Relaxed structures: Pbam PbZrO3(011) on Fdd2 Sr3P4(010)

1 cell of PbZrO3(011) on 2 of Sr3P4(010), with [100] along [001]; the film is strained by −0.7% and −0.7% in the plane and +0.7% along its normal. The learned potential PET-MAD placed the film on the substrate, for up to three pairs of terminations. DFT then relaxed up to 6 Å on each side of the interface, with the rest of the substrate held and the rest of the film rigid, and the same atoms of each slab alone.

The interface (72 O, 48 P, 24 Pb, 36 Sr and 24 Zr atoms), relaxed in r2SCAN+rVV10:
204
Lattice="5.837 0 0 0 14.2711 0 0 0 60.48" pbc="T T F"
P 2.808 1.28 7.048
P 5.727 8.416 7.048
Sr 5.723 0.204 7.07
Sr 2.804 7.339 7.07
P 1.488 4.746 8.261
P 4.407 11.881 8.261
P 1.476 2.476 8.361
P 4.395 9.612 8.361
Sr 4.351 3.476 8.548
Sr 1.432 10.611 8.548
P 2.854 5.839 9.699
P 5.773 12.974 9.699
Sr 5.805 7.068 9.809
Sr 2.886 14.204 9.809
Sr 1.475 3.547 11.293
Sr 4.394 10.682 11.293
P 4.332 2.248 11.396
P 1.413 9.384 11.396
Sr 5.815 0 12.729
P 2.909 1.151 12.71
P 5.828 5.984 12.749
Sr 2.897 7.136 12.729
P 5.828 8.287 12.71
P 2.909 13.12 12.749
Sr 4.386 3.6 14.147
P 1.404 4.876 14.065
Sr 1.467 10.736 14.147
P 4.322 12.012 14.065
Sr 2.927 0.033 15.65
P 5.782 1.308 15.732
Sr 0.008 7.168 15.65
P 2.863 8.444 15.732
P 4.368 2.417 17.049
P 1.45 9.552 17.049
Sr 1.438 3.568 17.068
P 4.368 4.719 17.088
Sr 4.356 10.703 17.068
P 1.45 11.854 17.088
P 5.782 5.827 18.404
P 2.863 12.963 18.404
Sr 2.927 7.103 18.486
Sr 0.008 14.238 18.486
Sr 4.386 3.535 19.989
Sr 1.467 10.671 19.989
P 1.404 2.259 20.071
P 4.322 9.395 20.071
Sr 2.897 0 21.407
P 5.828 1.151 21.388
P 2.909 5.984 21.427
Sr 5.815 7.136 21.407
P 2.909 8.287 21.388
P 5.828 13.12 21.427
P 4.322 4.876 22.743
P 1.404 12.012 22.743
Sr 1.467 3.6 22.825
Sr 4.386 10.736 22.825
Sr 0.008 0.033 24.328
Sr 2.927 7.168 24.328
P 2.863 1.308 24.41
P 5.782 8.444 24.41
P 1.45 2.417 25.726
Sr 4.356 3.568 25.746
P 4.368 9.552 25.726
Sr 1.438 10.703 25.746
P 1.45 4.719 25.766
P 4.368 11.854 25.766
P 2.849 5.805 27.112
P 5.81 12.956 27.065
Sr 0.022 7.131 27.168
Sr 2.956 14.253 27.17
Sr 4.397 10.584 28.609
Sr 1.333 3.535 28.65
P 4.231 2.334 28.9
P 1.39 9.371 28.943
P 5.547 5.969 29.902
P 2.995 13.08 30.022
P 2.897 1.039 30.13
Sr 0.035 14.227 30.086
P 5.734 8.242 30.166
Sr 2.745 7.078 30.41
P 4.495 11.85 31.226
P 0.742 4.912 31.542
Sr 3.508 3.547 31.733
Sr 1.624 10.934 31.717
O 0.211 0.145 32.532
O 3.963 7.094 32.618
Pb 4.7 9.206 33.035
Pb 0.117 2.224 33.359
O 2.267 2.497 33.54
Zr 5.274 5.981 33.634
O 2.509 9.557 33.583
Zr 5.147 12.993 33.577
O 3.295 12.355 34.109
O 0.622 11.677 34.156
O 4.007 4.627 34.256
O 1.098 5.229 34.735
O 5.563 7.608 34.907
Zr 2.299 10.827 35.133
O 4.9 0.001 35.25
Zr 2.457 3.631 35.214
Pb 2.51 0.043 35.254
Pb 2.131 7.303 35.258
O 0.623 2.591 35.754
O 3.518 2.241 36.229
O 3.986 9.938 36.166
O 1.081 9.736 36.388
O 2.606 12.336 36.698
Zr 5.304 1.309 36.873
Pb 5.651 4.771 36.922
Zr 5.262 8.455 36.865
Pb 5.034 11.929 36.971
O 2.201 4.551 37.155
O 0.957 7.066 37.377
O 3.838 7.156 37.56
O 0.977 0.227 37.776
O 3.914 0.26 38.099
O 5.232 2.767 38.389
Pb 2.64 2.456 38.605
Zr 2.418 6.045 38.576
Pb 2.153 9.646 38.554
Zr 2.331 13.182 38.581
O 5.583 9.313 38.789
O 4.016 11.928 39.125
O 1.102 11.708 39.296
O 0.728 5.105 39.563
O 3.649 4.882 39.728
O 2.081 7.502 40.07
Pb 5.03 0.095 40.255
Zr 5.337 3.632 40.278
Pb 5.514 7.167 40.307
Zr 5.248 10.77 40.282
O 2.514 14.028 40.493
O 3.837 2.2 40.795
O 0.915 2.33 40.976
O 3.826 9.675 41.272
O 0.909 9.789 41.452
O 5.438 12.242 41.755
Pb 2.598 4.83 41.946
Zr 2.329 1.228 41.965
Zr 2.417 8.367 41.969
Pb 2.11 11.904 41.99
O 4.998 4.5 42.177
O 0.735 7.11 42.516
O 3.648 6.897 42.687
O 4.015 0.286 42.953
O 1.094 0.073 43.121
O 2.669 2.686 43.458
Pb 5.557 9.546 43.647
Pb 5.072 2.35 43.695
Zr 5.337 5.954 43.671
Zr 5.249 13.087 43.666
O 2.227 9.214 43.88
O 0.912 11.656 44.183
O 3.832 11.786 44.365
O 0.912 4.85 44.662
O 3.832 4.981 44.841
O 5.151 7.424 45.146
Pb 2.153 0.014 45.332
Zr 2.331 3.551 45.359
Pb 2.64 7.095 45.382
Zr 2.418 10.684 45.354
O 5.583 13.953 45.567
O 4.016 2.296 45.902
O 1.102 2.076 46.074
O 0.728 9.745 46.34
O 3.649 9.521 46.506
O 2.081 12.141 46.847
Pb 5.03 4.734 47.032
Zr 5.248 1.138 47.06
Zr 5.337 8.272 47.055
Pb 5.514 11.807 47.084
O 2.514 4.396 47.27
O 3.755 6.897 47.469
O 0.835 6.919 47.892
O 0.963 0.175 48.137
O 3.899 14.25 48.098
O 5.517 2.61 48.56
Pb 2.614 9.502 48.612
Pb 2.067 2.451 48.655
Zr 2.368 12.997 48.726
Zr 2.387 5.863 48.763
O 4.976 9.177 48.925
O 0.565 11.962 49.313
O 4.272 5.054 49.428
O 3.561 11.476 49.367
O 1.341 4.563 49.902
O 2.784 7.266 50.279
Pb 5.426 14.026 50.284
Zr 5.305 3.556 50.524
Pb 5.209 6.891 50.468
Zr 5.212 10.627 50.554
O 2.276 13.844 50.697
O 3.714 2.445 51.057
O 1.056 9.736 51.246
O 0.693 2.112 51.421
Zr 2.409 1.217 51.841
Zr 2.377 8.444 51.845
O 4.071 9.431 51.804
O 4.904 12.255 51.752
O 5.434 4.977 51.982
Pb 1.683 4.956 52.676
Pb 2.894 12.371 52.67
O 1.79 7.057 53.083
O 2.866 0.19 53.405

The strained slab of Pbam PbZrO3(011) alone (72 O, 24 Pb and 24 Zr atoms), relaxed in r2SCAN+rVV10:
120
Lattice="5.837 0 0 0 14.2711 0 0 0 34.56" pbc="T T F"
O 4.793 7.006 6.7
O 0.063 0.151 7.055
Pb 0.149 2.257 7.481
Pb 4.803 9.091 7.459
O 2.257 2.218 8.121
Zr 5.267 5.972 8.248
O 3.592 12.043 8.304
Zr 5.297 13.016 8.254
O 2.781 9.209 8.352
O 1.143 5.072 8.674
O 0.76 11.72 8.891
O 3.96 4.769 9.065
O 5.401 7.62 9.392
Zr 2.459 10.833 9.547
Zr 2.376 3.636 9.573
Pb 2.457 0.291 9.66
Pb 2.249 7.428 9.83
O 4.886 14.189 9.823
O 0.488 2.611 10.159
O 3.409 2.147 10.68
O 4.115 9.989 10.73
O 1.27 9.502 10.788
O 2.701 12.292 11.166
Zr 5.289 1.33 11.337
Pb 5.601 4.75 11.445
Zr 5.305 8.467 11.373
O 2.145 4.574 11.533
Pb 5.067 11.963 11.483
O 0.865 7.008 11.955
O 3.755 7.217 11.975
O 1.019 0.281 12.198
O 3.925 0.294 12.624
O 5.195 2.813 12.827
Zr 2.426 6.043 13.039
Pb 2.16 9.645 13.017
Zr 2.338 13.181 13.044
Pb 2.648 2.454 13.068
O 5.591 9.312 13.252
O 4.023 11.927 13.588
O 1.109 11.707 13.759
O 0.736 5.104 14.026
O 3.657 4.88 14.192
O 2.088 7.5 14.533
Pb 5.038 0.093 14.718
Zr 5.344 3.631 14.741
Zr 5.255 10.768 14.745
Pb 5.522 7.166 14.77
O 2.521 14.027 14.956
O 3.844 2.199 15.258
O 0.923 2.329 15.44
O 3.834 9.674 15.735
O 0.917 9.788 15.915
O 5.445 12.241 16.218
Zr 2.337 1.226 16.429
Pb 2.605 4.829 16.409
Zr 2.425 8.366 16.432
Pb 2.117 11.902 16.453
O 5.005 4.499 16.64
O 0.742 7.109 16.979
O 3.656 6.896 17.151
O 4.022 0.285 17.416
O 1.101 0.072 17.584
O 2.676 2.685 17.921
Zr 5.345 5.952 18.134
Pb 5.564 9.545 18.11
Zr 5.256 13.086 18.129
Pb 5.08 2.349 18.158
O 2.234 9.213 18.343
O 0.919 11.655 18.646
O 3.839 11.785 18.828
O 0.92 4.848 19.125
O 3.839 4.98 19.304
O 5.158 7.423 19.609
Pb 2.16 0.013 19.795
Zr 2.338 3.55 19.822
Pb 2.648 7.094 19.845
Zr 2.426 10.683 19.817
O 5.591 13.952 20.03
O 4.023 2.295 20.366
O 1.109 2.075 20.537
O 0.736 9.743 20.803
O 3.657 9.52 20.969
O 2.088 12.14 21.31
Zr 5.255 1.137 21.523
Pb 5.038 4.733 21.495
Zr 5.344 8.271 21.518
Pb 5.522 11.805 21.547
O 2.521 4.395 21.733
O 3.762 6.896 21.932
O 0.842 6.918 22.356
O 0.97 0.174 22.6
O 3.907 14.249 22.561
O 5.525 2.609 23.023
Pb 2.074 2.45 23.118
Pb 2.622 9.501 23.076
Zr 2.394 5.861 23.226
Zr 2.375 12.996 23.189
O 4.984 9.176 23.388
O 3.568 11.475 23.83
O 0.573 11.961 23.776
O 4.28 5.053 23.891
O 1.349 4.562 24.365
O 2.791 7.265 24.742
Pb 5.433 14.025 24.747
Pb 5.216 6.89 24.931
Zr 5.313 3.555 24.987
Zr 5.22 10.625 25.017
O 2.284 13.842 25.16
O 3.722 2.444 25.52
O 1.063 9.735 25.709
O 0.7 2.111 25.884
O 4.911 12.254 26.215
Zr 2.416 1.216 26.304
Zr 2.385 8.443 26.308
O 4.079 9.43 26.267
O 5.441 4.976 26.445
Pb 1.69 4.954 27.139
Pb 2.902 12.37 27.133
O 1.798 7.056 27.546
O 2.873 0.189 27.868
